Relaxed point defects in V4SiC2 (Cmcm)

Each is one defect in a periodic cell, named by the atoms that it adds and removes. Nearby atoms may have rearranged, and its site needn't be the most stable one. Unless it was free, the lattice is the bulk crystal's, which may come from another functional.

One interstitial H atom (C20HSi10V40), relaxed in r2SCAN with the lattice free:
71
Lattice="7.5887 -4.8781 0 7.5887 4.8781 0 0 0 10.2873" pbc="T T T"
C 4.581 -1.339 0.609
C 7.612 -1.33 0.61
C 10.647 -1.33 0.61
C 6.09 3.54 0.609
C 9.13 3.537 0.61
V 6.105 -2.578 1.093
V 9.13 -2.595 1.085
V 4.566 2.3 1.093
V 7.608 2.295 1.091
V 10.652 2.295 1.091
Si 7.6 -3.868 2.557
H 9.13 -1.634 2.557
V 1.541 -0.825 2.557
V 4.588 -0.827 2.557
V 7.59 -0.764 2.557
V 10.669 -0.764 2.557
V 13.671 -0.827 2.557
Si 3.07 1.01 2.557
Si 6.073 1.065 2.557
Si 9.13 1.072 2.557
Si 12.186 1.065 2.557
V 6.105 -2.578 4.021
V 9.13 -2.595 4.029
V 4.566 2.3 4.021
V 7.608 2.295 4.023
V 10.652 2.295 4.023
C 4.581 -1.339 4.505
C 7.612 -1.33 4.505
C 10.647 -1.33 4.505
C 6.09 3.54 4.505
C 9.13 3.537 4.504
V 3.06 -0.016 5.124
V 6.093 -0.01 5.129
V 12.166 -0.01 5.129
V 7.61 4.862 5.124
V 9.13 -0.011 5.16
C 6.096 -3.567 5.755
C 9.13 -3.575 5.766
C 4.575 1.311 5.755
C 7.61 1.316 5.759
C 10.649 1.316 5.759
V 4.58 -2.323 6.24
V 7.614 -2.325 6.239
V 10.645 -2.325 6.239
V 6.09 2.556 6.24
V 9.13 2.561 6.242
Si 3.064 -1.068 7.701
Si 6.097 -1.067 7.701
Si 9.13 -1.063 7.701
Si 12.162 -1.067 7.701
V 1.541 0.772 7.701
V 4.576 0.785 7.701
V 7.61 0.788 7.701
V 10.649 0.788 7.701
V 13.683 0.785 7.701
Si 7.607 3.81 7.701
V 4.58 -2.323 9.161
V 7.614 -2.325 9.162
V 10.645 -2.325 9.162
V 6.09 2.556 9.161
V 9.13 2.561 9.159
C 6.096 -3.567 9.647
C 9.13 -3.575 9.636
C 4.575 1.311 9.647
C 7.61 1.316 9.642
C 10.649 1.316 9.642
V 9.13 -0.011 10.242
V 3.06 -0.016 10.277
V 6.093 -0.01 10.272
V 12.166 -0.01 10.272
V 7.61 4.862 10.277

One interstitial N atom (C20NSi10V40), relaxed in r2SCAN with the lattice free:
71
Lattice="7.6013 -4.8938 0 7.6013 4.8938 0 0 0 10.3139" pbc="T T T"
C 4.554 -1.332 0.599
C 7.597 -1.312 0.615
C 10.649 -1.312 0.615
C 6.091 3.562 0.599
C 9.123 3.566 0.592
V 6.078 -2.558 1.086
V 9.123 -2.514 1.086
V 4.568 2.336 1.086
V 7.6 2.309 1.087
V 10.647 2.309 1.087
Si 7.428 -3.879 2.572
N 9.123 -3.818 2.572
V 1.522 -0.946 2.572
V 4.59 -0.867 2.572
V 13.657 -0.867 2.572
V 7.589 -0.75 2.572
V 10.657 -0.75 2.572
Si 3.217 1.015 2.572
Si 6.063 1.07 2.572
Si 9.123 1.098 2.572
Si 12.184 1.07 2.572
V 6.078 -2.558 4.058
V 9.123 -2.514 4.058
V 4.568 2.336 4.058
V 7.6 2.309 4.057
V 10.647 2.309 4.057
C 4.554 -1.332 4.545
C 7.597 -1.312 4.529
C 10.649 -1.312 4.529
C 6.091 3.562 4.545
C 9.123 3.566 4.552
V 3.068 -0.025 5.224
V 6.072 -0.003 5.16
V 9.123 0.024 5.178
V 12.175 -0.003 5.16
V 7.577 4.869 5.224
C 6.085 -3.561 5.786
C 9.123 -3.558 5.773
C 4.56 1.333 5.786
C 7.603 1.324 5.793
C 10.644 1.324 5.793
V 4.561 -2.328 6.281
V 7.607 -2.31 6.265
V 10.64 -2.31 6.265
V 6.084 2.566 6.281
V 9.123 2.575 6.276
Si 6.079 -1.059 7.729
Si 9.123 -1.059 7.729
Si 12.168 -1.059 7.729
Si 3.038 -1.048 7.729
V 1.522 0.818 7.729
V 4.562 0.803 7.729
V 7.601 0.784 7.729
V 10.646 0.784 7.729
V 13.685 0.803 7.729
Si 7.607 3.846 7.729
V 4.561 -2.328 9.177
V 7.607 -2.31 9.193
V 10.64 -2.31 9.193
V 6.084 2.566 9.177
V 9.123 2.575 9.182
C 6.085 -3.561 9.672
C 9.123 -3.558 9.685
C 4.56 1.333 9.672
C 7.603 1.324 9.665
C 10.644 1.324 9.665
V 3.068 -0.025 10.234
V 7.577 4.869 10.234
V 6.072 -0.003 10.298
V 9.123 0.024 10.28
V 12.175 -0.003 10.298

One interstitial F atom (C20FSi10V40), relaxed in r2SCAN with the lattice free:
71
Lattice="7.5777 -4.8823 0.0242 7.5777 4.8822 -0.0242 0 -0.0499 10.4025" pbc="T T T"
V 9.129 0.024 0.016
V 15.1 0.024 0.016
C 4.537 -1.276 0.641
C 7.625 -1.276 0.616
C 10.625 -1.291 0.621
C 6.026 3.591 0.596
C 9.026 3.606 0.591
V 9.098 -2.569 1.098
V 6.118 -2.425 1.099
V 4.537 2.334 1.087
V 7.553 2.313 1.074
V 10.533 2.457 1.075
F 12.114 1.044 1.28
Si 7.49 -3.87 2.55
Si 9.161 1.012 2.526
V 1.488 -0.808 2.609
V 4.537 -0.762 2.612
V 7.585 -0.808 2.609
Si 3.008 1.064 2.562
Si 6.065 1.064 2.562
V 10.555 -1.022 2.697
V 6.096 3.86 2.672
Si 12.114 0.777 2.973
V 9.048 -2.667 4.104
V 6.037 -2.624 4.096
V 4.537 2.201 4.11
V 7.603 2.215 4.079
V 10.614 2.258 4.071
C 9.08 3.497 4.535
C 4.537 -1.368 4.558
C 7.571 -1.385 4.56
C 10.586 -1.437 4.639
C 6.064 3.445 4.615
V 3.013 -0.077 5.217
V 6.06 -0.077 5.217
V 7.553 4.788 5.238
V 9.098 -0.094 5.262
V 12.114 -0.084 5.298
C 4.537 1.23 5.847
C 7.589 1.244 5.83
C 10.607 1.269 5.826
C 6.044 -3.613 5.851
C 9.062 -3.638 5.854
V 7.563 -2.364 6.322
V 10.583 -2.423 6.341
V 4.537 -2.343 6.334
V 6.068 2.459 6.317
V 9.088 2.518 6.298
Si 12.114 -1.14 7.744
Si 7.553 3.768 7.748
Si 3.006 -1.103 7.794
Si 6.067 -1.103 7.794
Si 9.098 -1.114 7.772
V 1.485 0.748 7.791
V 4.537 0.731 7.8
V 7.588 0.748 7.791
V 10.603 0.771 7.789
V 13.626 0.771 7.789
V 6.047 2.528 9.244
V 9.076 2.534 9.244
V 10.604 -2.355 9.268
V 4.537 -2.302 9.274
V 7.575 -2.348 9.269
C 4.537 1.287 9.741
C 7.586 1.283 9.742
C 10.598 1.322 9.729
C 6.053 -3.56 9.753
C 9.065 -3.6 9.767
V 12.114 -0.16 10.004
V 3.009 -0.014 10.367
V 6.064 -0.014 10.367

One interstitial Ni atom (C20NiSi10V40), relaxed in r2SCAN with the lattice free:
71
Lattice="7.5925 -4.9142 -0.0011 7.592 4.9133 0.0322 0.0212 0.0344 10.3686" pbc="T T T"
V 6.058 0 0.033
C 4.571 -1.348 0.647
C 10.678 -1.266 0.645
C 9.132 3.527 0.607
C 6.048 3.575 0.601
C 7.564 -1.278 0.653
V 6.087 -2.581 1.127
Ni 1.049 0.386 1.133
V 4.556 2.34 1.133
V 7.578 2.32 1.103
V 10.651 2.282 1.127
V 9.139 -2.323 1.179
V 4.524 -0.781 2.6
V 13.754 -0.778 2.587
V 7.582 -0.744 2.619
V 10.667 -0.718 2.624
Si 2.895 1.037 2.631
Si 6.054 1.085 2.598
Si 9.115 1.106 2.625
Si 12.208 1.078 2.625
V 9.223 3.757 2.714
Si 7.675 -3.774 2.854
V 6.065 -2.504 4.094
V 7.588 2.312 4.115
V 10.665 2.291 4.138
V 4.553 2.355 4.065
V 9.135 -2.424 4.157
C 4.542 -1.3 4.563
C 7.581 -1.255 4.591
C 10.684 -1.268 4.578
C 6.087 3.596 4.551
C 9.116 3.554 4.675
V 7.617 -4.882 5.192
V 3.013 0.021 5.195
V 6.061 0.028 5.216
V 9.123 0.037 5.245
V 12.192 0.018 5.22
C 6.093 -3.53 5.795
C 9.117 -3.535 5.834
C 4.541 1.358 5.814
C 7.591 1.342 5.855
C 10.66 1.336 5.88
V 4.557 -2.293 6.314
V 7.596 -2.278 6.327
V 10.65 -2.29 6.322
V 6.064 2.587 6.298
V 9.129 2.557 6.346
Si 7.578 3.859 7.714
Si 3.031 -1.017 7.768
Si 6.069 -1.036 7.779
Si 9.129 -1.042 7.803
Si 12.178 -1.046 7.773
V 4.549 0.837 7.776
V 7.59 0.802 7.793
V 10.661 0.801 7.804
V 1.51 0.87 7.804
V 13.655 0.888 7.767
V 4.566 -2.297 9.234
V 6.075 2.563 9.222
V 9.12 2.606 9.235
V 7.611 -2.256 9.276
V 10.63 -2.296 9.279
C 6.067 -3.522 9.71
C 7.6 1.357 9.733
C 10.655 1.366 9.736
C 9.099 -3.528 9.798
C 4.551 1.355 9.753
V 14.947 -0.1 9.925
V 3.139 -0.02 10.273
V 9.135 0.082 10.331
V 12.169 0.037 10.389

One interstitial B atom (BC20Si10V40), relaxed in r2SCAN with the lattice free:
71
Lattice="7.624 -4.8858 -0.003 7.624 4.8858 0.003 0 0.0064 10.2865" pbc="T T T"
V 0.022 -0.011 0.022
V 3.084 -0.006 0.011
V 6.136 -0.004 0.023
V 9.156 -0.004 0.023
V 12.208 -0.006 0.011
C 4.606 -1.338 0.606
C 7.646 -1.338 0.635
C 10.687 -1.338 0.606
C 6.113 3.562 0.647
C 9.179 3.562 0.647
V 6.12 -2.582 1.106
V 9.172 -2.582 1.106
V 4.589 2.307 1.108
V 7.646 2.341 1.142
V 10.703 2.307 1.108
V 4.583 -0.821 2.549
V 10.709 -0.821 2.549
Si 7.646 -3.822 2.583
V 1.551 -0.786 2.574
V 7.646 -0.821 2.626
V 13.741 -0.786 2.574
Si 6.109 1.036 2.56
Si 9.183 1.036 2.56
Si 3.071 1.056 2.56
Si 12.222 1.056 2.56
V 6.124 -2.587 4.041
V 9.168 -2.587 4.041
V 4.594 2.321 4.012
V 7.646 2.269 4.019
V 10.698 2.321 4.012
C 4.575 -1.351 4.505
C 10.718 -1.351 4.505
C 6.123 3.539 4.503
C 9.169 3.539 4.503
C 7.646 -1.275 4.652
V 5.916 0.054 4.946
V 9.376 0.054 4.946
V 7.646 4.839 5.105
V 3.067 -0.018 5.168
V 12.225 -0.018 5.168
C 7.646 1.197 5.741
C 6.097 -3.614 5.777
C 9.196 -3.614 5.777
C 4.559 1.325 5.77
C 10.733 1.325 5.77
B 7.646 -0.378 6.056
V 6.111 2.559 6.232
V 9.182 2.559 6.232
V 7.646 -2.505 6.282
V 4.599 -2.331 6.263
V 10.694 -2.331 6.263
Si 3.087 -1.081 7.698
Si 12.205 -1.081 7.698
Si 6.251 -1.032 7.695
Si 9.042 -1.032 7.695
V 1.557 0.728 7.73
V 13.736 0.728 7.73
V 4.623 0.764 7.723
V 10.669 0.764 7.723
Si 7.646 3.77 7.71
V 7.646 0.992 7.782
V 7.646 -2.368 9.194
V 4.612 -2.322 9.159
V 10.681 -2.322 9.159
V 6.106 2.59 9.205
V 9.186 2.59 9.205
C 6.113 -3.576 9.657
C 9.179 -3.576 9.657
C 4.594 1.327 9.655
C 10.698 1.327 9.655
C 7.646 1.36 9.734

One interstitial O atom (C20OSi10V40), relaxed in r2SCAN with the lattice free:
71
Lattice="7.5683 -4.8815 0.0234 7.5683 4.8815 -0.0234 0 -0.0486 10.3993" pbc="T T T"
C 4.531 -1.269 0.616
C 7.537 -1.27 0.613
C 10.598 -1.227 0.605
C 6.09 3.611 0.589
C 9.096 3.613 0.593
V 6.059 -2.548 1.089
V 9.111 -2.466 1.075
V 7.568 2.334 1.066
V 4.516 2.415 1.052
V 10.598 2.368 1.079
O 3.029 1.081 1.269
Si 5.988 1.032 2.528
Si 9.069 1.092 2.549
Si 12.126 1.092 2.549
Si 7.639 -3.849 2.552
V 7.569 -0.799 2.59
V 13.626 -0.799 2.59
V 10.598 -0.728 2.602
V 4.592 -0.996 2.685
V 9.035 3.886 2.662
Si 3.029 0.847 2.889
V 6.092 -2.637 4.088
V 9.096 -2.595 4.086
V 7.536 2.245 4.065
V 10.598 2.232 4.098
V 4.531 2.287 4.062
C 10.598 -1.337 4.544
C 6.056 3.525 4.528
C 4.555 -1.404 4.623
C 7.571 -1.356 4.551
C 9.072 3.478 4.599
V 6.049 -0.062 5.234
V 9.077 -0.045 5.209
V 12.119 -0.045 5.209
V 7.578 4.819 5.211
V 3.029 -0.047 5.261
C 6.075 -3.606 5.84
C 9.094 -3.585 5.832
C 4.533 1.297 5.808
C 7.552 1.276 5.817
C 10.598 1.267 5.837
V 4.561 -2.381 6.329
V 7.577 -2.341 6.311
V 10.598 -2.316 6.319
V 6.05 2.54 6.287
V 9.066 2.5 6.306
Si 3.029 -1.111 7.745
Si 7.574 3.794 7.747
Si 6.053 -1.087 7.77
Si 9.064 -1.062 7.769
Si 12.132 -1.062 7.769
V 1.52 0.78 7.765
V 4.539 0.78 7.765
V 7.55 0.788 7.781
V 10.598 0.768 7.789
V 13.646 0.788 7.781
V 10.598 -2.263 9.221
V 6.053 2.568 9.244
V 9.087 2.556 9.24
V 4.541 -2.326 9.263
V 7.574 -2.313 9.267
C 9.077 -3.535 9.701
C 4.55 1.346 9.678
C 7.549 1.313 9.732
C 10.598 1.322 9.734
C 6.078 -3.569 9.756
V 3.029 -0.071 10.061
V 7.603 -4.897 10.406
V 6.024 -0.015 10.382
V 9.077 0.006 10.367
V 12.119 0.006 10.367
